Relaxed surfaces of AsAl3Li2S4 (I-4m2)

Miller indices refer to the conventional cell with roughly a = 3.8 Å, c = 28.1 Å. A slab's termination, or an adsorbate's site, needn't be the most stable one. Unless it was free, the lattice is the bulk crystal's, which may come from another functional.

A (001) slab (6 Al, 2 As, 4 Li and 8 S atoms), relaxed in r2SCAN with the first 8 atoms held:
20
Lattice="5.3518 0 0 0 5.3518 0 0 0 28.2169" pbc="T T F"
Li 4.014 1.338 12.611
Li 1.338 4.014 12.611
S 0 0 14.117
S 2.676 2.676 14.117
Al 1.338 1.338 15.419
Al 4.014 4.014 15.419
As 2.676 0 16.899
As 0 2.676 16.899
Li 1.338 4.014 7.542
S 5.265 0.087 8.521
S 2.763 2.589 8.521
Al 1.338 1.338 9.819
Al 4.014 4.014 9.819
S 0.009 2.685 11.11
S 2.666 5.342 11.11
Al 4.014 1.338 18.38
Al 1.338 4.014 18.38
S 2.763 2.763 19.69
S 5.264 5.264 19.69
Li 1.338 1.338 20.669

A (1 1 10) slab (18 Al, 6 As, 12 Li and 24 S atoms), relaxed in r2SCAN:
60
Lattice="5.3518 0 0 0 19.4789 0 0 0 23.9577" pbc="T T F"
As 0.11 4.908 6.626
S 5.078 8.63 6.926
S 0.163 0.938 7.08
S 5.142 16.298 7.062
Li 4.039 10.643 7.326
S 0.07 12.621 7.33
Li 4.155 18.38 7.261
Al 4.511 2.899 7.426
Al 4.165 6.777 7.432
Al 4.322 14.486 7.789
Al 1.221 4.932 8.819
Li 1.148 8.821 8.845
As 2.661 2.955 8.942
Li 1.267 16.534 8.925
Al 1.399 0.9 8.992
S 2.517 6.789 8.955
S 2.687 18.519 9.132
S 2.628 10.752 9.231
Al 1.31 12.572 9.215
S 2.577 14.482 9.19
S 5.308 4.951 10.77
Li 3.942 6.978 10.938
As 5.35 1.111 10.961
Al 3.972 3.11 10.983
S 5.312 8.974 11.036
S 5.286 12.673 11.034
Al 4.024 18.564 11.002
Al 3.966 10.805 11.076
S 5.351 16.693 11.092
Li 3.958 14.697 11.199
Li 1.282 5.142 12.759
S 2.675 3.146 12.866
S 2.61 7.166 12.924
Al 1.29 9.034 12.881
S 2.636 10.865 12.921
Al 1.348 1.275 12.956
Li 1.266 12.861 13.02
Al 1.296 16.729 12.975
As 2.674 18.728 12.997
S 2.632 14.888 13.188
Al 3.986 7.267 14.742
S 5.304 9.087 14.726
S 0.012 1.32 14.826
S 5.253 5.357 14.768
Li 3.942 3.305 15.032
S 5.193 13.05 15.002
As 5.337 16.884 15.015
Al 4.075 18.939 14.965
Li 3.824 11.018 15.113
Al 3.897 14.907 15.138
Al 1.646 5.353 16.169
Al 1.489 13.062 16.526
Al 1.835 16.94 16.531
S 2.746 7.218 16.628
Li 1.363 9.196 16.632
Li 1.479 1.459 16.696
S 2.466 3.541 16.896
S 2.839 18.901 16.877
S 2.402 11.209 17.031
As 2.786 14.931 17.331

A (001) slab (3 Al, 1 As, 2 Li and 4 S atoms), relaxed in r2SCAN with the first 4 atoms held:
10
Lattice="3.7843 0 0 0 3.7843 0 0 0 26.7108" pbc="T T F"
Al 1.892 0 11.292
S 0 0 12.594
Li 0 1.892 14.1
S 1.892 1.892 15.601
S 0 0 7.037
Al 0 1.892 8.246
As 1.892 1.892 9.83
Al 1.892 0 16.848
S 0 0 18.195
Li 0 1.892 19.599

A (118) slab (30 Al, 10 As, 20 Li and 40 S atoms), relaxed in r2SCAN with the first 38 atoms held:
100
Lattice="10.7036 0 0 2.6759 17.7478 0 0 0 24.7324" pbc="T T F"
Li 1.338 8.679 10.396
Li 6.69 8.679 10.396
S 2.676 6.675 10.558
S 8.028 6.675 10.558
Al 1.338 4.839 10.847
Al 6.69 4.839 10.847
S 2.676 3.004 11.137
S 8.028 3.004 11.137
Li 1.338 1 11.299
Li 6.69 1 11.299
S 5.352 16.739 11.458
S 10.704 16.739 11.458
Al 4.014 14.894 11.74
Al 9.366 14.894 11.74
As 5.352 12.906 11.915
As 10.704 12.906 11.915
Al 4.014 10.919 12.09
Al 9.366 10.919 12.09
S 5.352 9.074 12.371
S 10.704 9.074 12.371
Li 4.014 7.065 12.53
Li 9.366 7.065 12.53
S 5.352 5.061 12.692
S 10.704 5.061 12.692
Al 4.014 3.226 12.982
Al 9.366 3.226 12.982
S 5.352 1.39 13.272
S 10.704 1.39 13.272
Li 6.69 17.134 13.433
Li 12.042 17.134 13.433
S 2.676 15.125 13.592
S 8.028 15.125 13.592
Al 6.69 13.28 13.874
Al 12.042 13.28 13.874
As 2.676 11.293 14.049
As 8.028 11.293 14.049
Al 6.69 9.305 14.224
Al 12.042 9.305 14.224
Li 10.407 2.857 6.781
S 2.006 2.284 7.018
S 8.009 2.382 7.217
As 5.529 16.301 7.294
As 10.906 16.324 7.288
Al 1.453 0.415 7.851
Al 7.033 0.592 7.853
S 5.538 12.406 8.064
S 10.874 12.42 8.054
Al 4.543 14.388 8.249
Al 9.886 14.412 8.222
S 5.301 8.341 8.429
S 10.65 8.331 8.406
Li 4.205 10.368 8.412
Li 9.551 10.369 8.397
Li 3.75 2.773 8.815
S 5.453 4.635 8.977
S 10.782 4.635 8.974
Li 9.248 2.704 9.205
Al 4.434 6.566 9.187
Al 9.753 6.579 9.173
S 5.257 0.739 9.266
S 10.581 0.618 9.443
Al 11.948 16.529 9.507
Al 6.631 16.605 9.477
As 2.685 14.566 9.742
As 8.04 14.611 9.731
Al 12.107 12.532 9.961
Al 6.772 12.556 9.964
S 2.699 10.694 10.237
S 8.057 10.708 10.234
S 2.601 7.432 14.424
S 7.943 7.425 14.421
S 2.679 3.519 14.802
S 8.04 3.473 14.808
Li 6.554 5.439 14.834
Li 1.199 5.465 14.832
Al 6.756 1.649 15.071
Al 1.357 1.724 15.057
S 5.269 17.574 15.298
Li 3.95 15.375 15.534
S 10.667 17.475 15.456
Al 4.51 11.423 15.579
Al 9.876 11.427 15.575
S 5.466 13.424 15.774
S 10.82 13.419 15.769
Al 4.251 7.624 15.944
Al 9.595 7.613 15.939
Li 9.187 15.368 15.924
As 10.939 9.527 16.449
As 5.592 9.539 16.455
Al 4.332 0.041 16.691
Li 4.103 3.839 16.662
Li 9.44 3.801 16.691
S 10.482 5.839 16.711
S 5.151 5.861 16.723
Al 12.54 17.631 16.717
S 5.499 1.889 16.934
S 10.849 1.855 16.959
S 2.701 15.854 17.503
S 7.439 15.978 17.684
Li 5.077 15.71 18.015

A (101) slab (9 Al, 3 As, 6 Li and 12 S atoms), relaxed in r2SCAN with the first 10 atoms held:
30
Lattice="3.7843 0 0 -1.8921 14.2828 0 0 0 24.7419" pbc="T T F"
S 0 5.237 10.781
Al 1.892 6.515 10.952
S 0 10.773 11.521
Al 1.892 12.064 11.693
S 1.892 2.005 12.258
Li 0 3.498 12.458
S 1.892 7.542 12.998
Li 0 9.03 13.197
As 1.892 13.28 13.765
Al 1.892 0.464 13.961
S 0 5.719 6.783
S 0 11.372 7.475
Al 1.892 6.463 7.671
Al 1.892 12.385 8.19
S 1.892 2.486 8.494
Li 0 3.712 8.788
S 1.892 8.032 9.214
Li 0 9.573 9.375
As 1.892 13.84 10.011
Al 1.892 1.116 10.15
S 0 4.719 14.465
Al 1.892 6.031 14.777
S 0 10.343 15.362
Al 1.892 11.608 15.635
S 1.892 1.529 15.985
Li 0 3.037 16.061
S 1.892 6.961 16.706
Li 0 8.224 16.682
Al 0 13.9 17.181
As 1.892 12.676 17.868
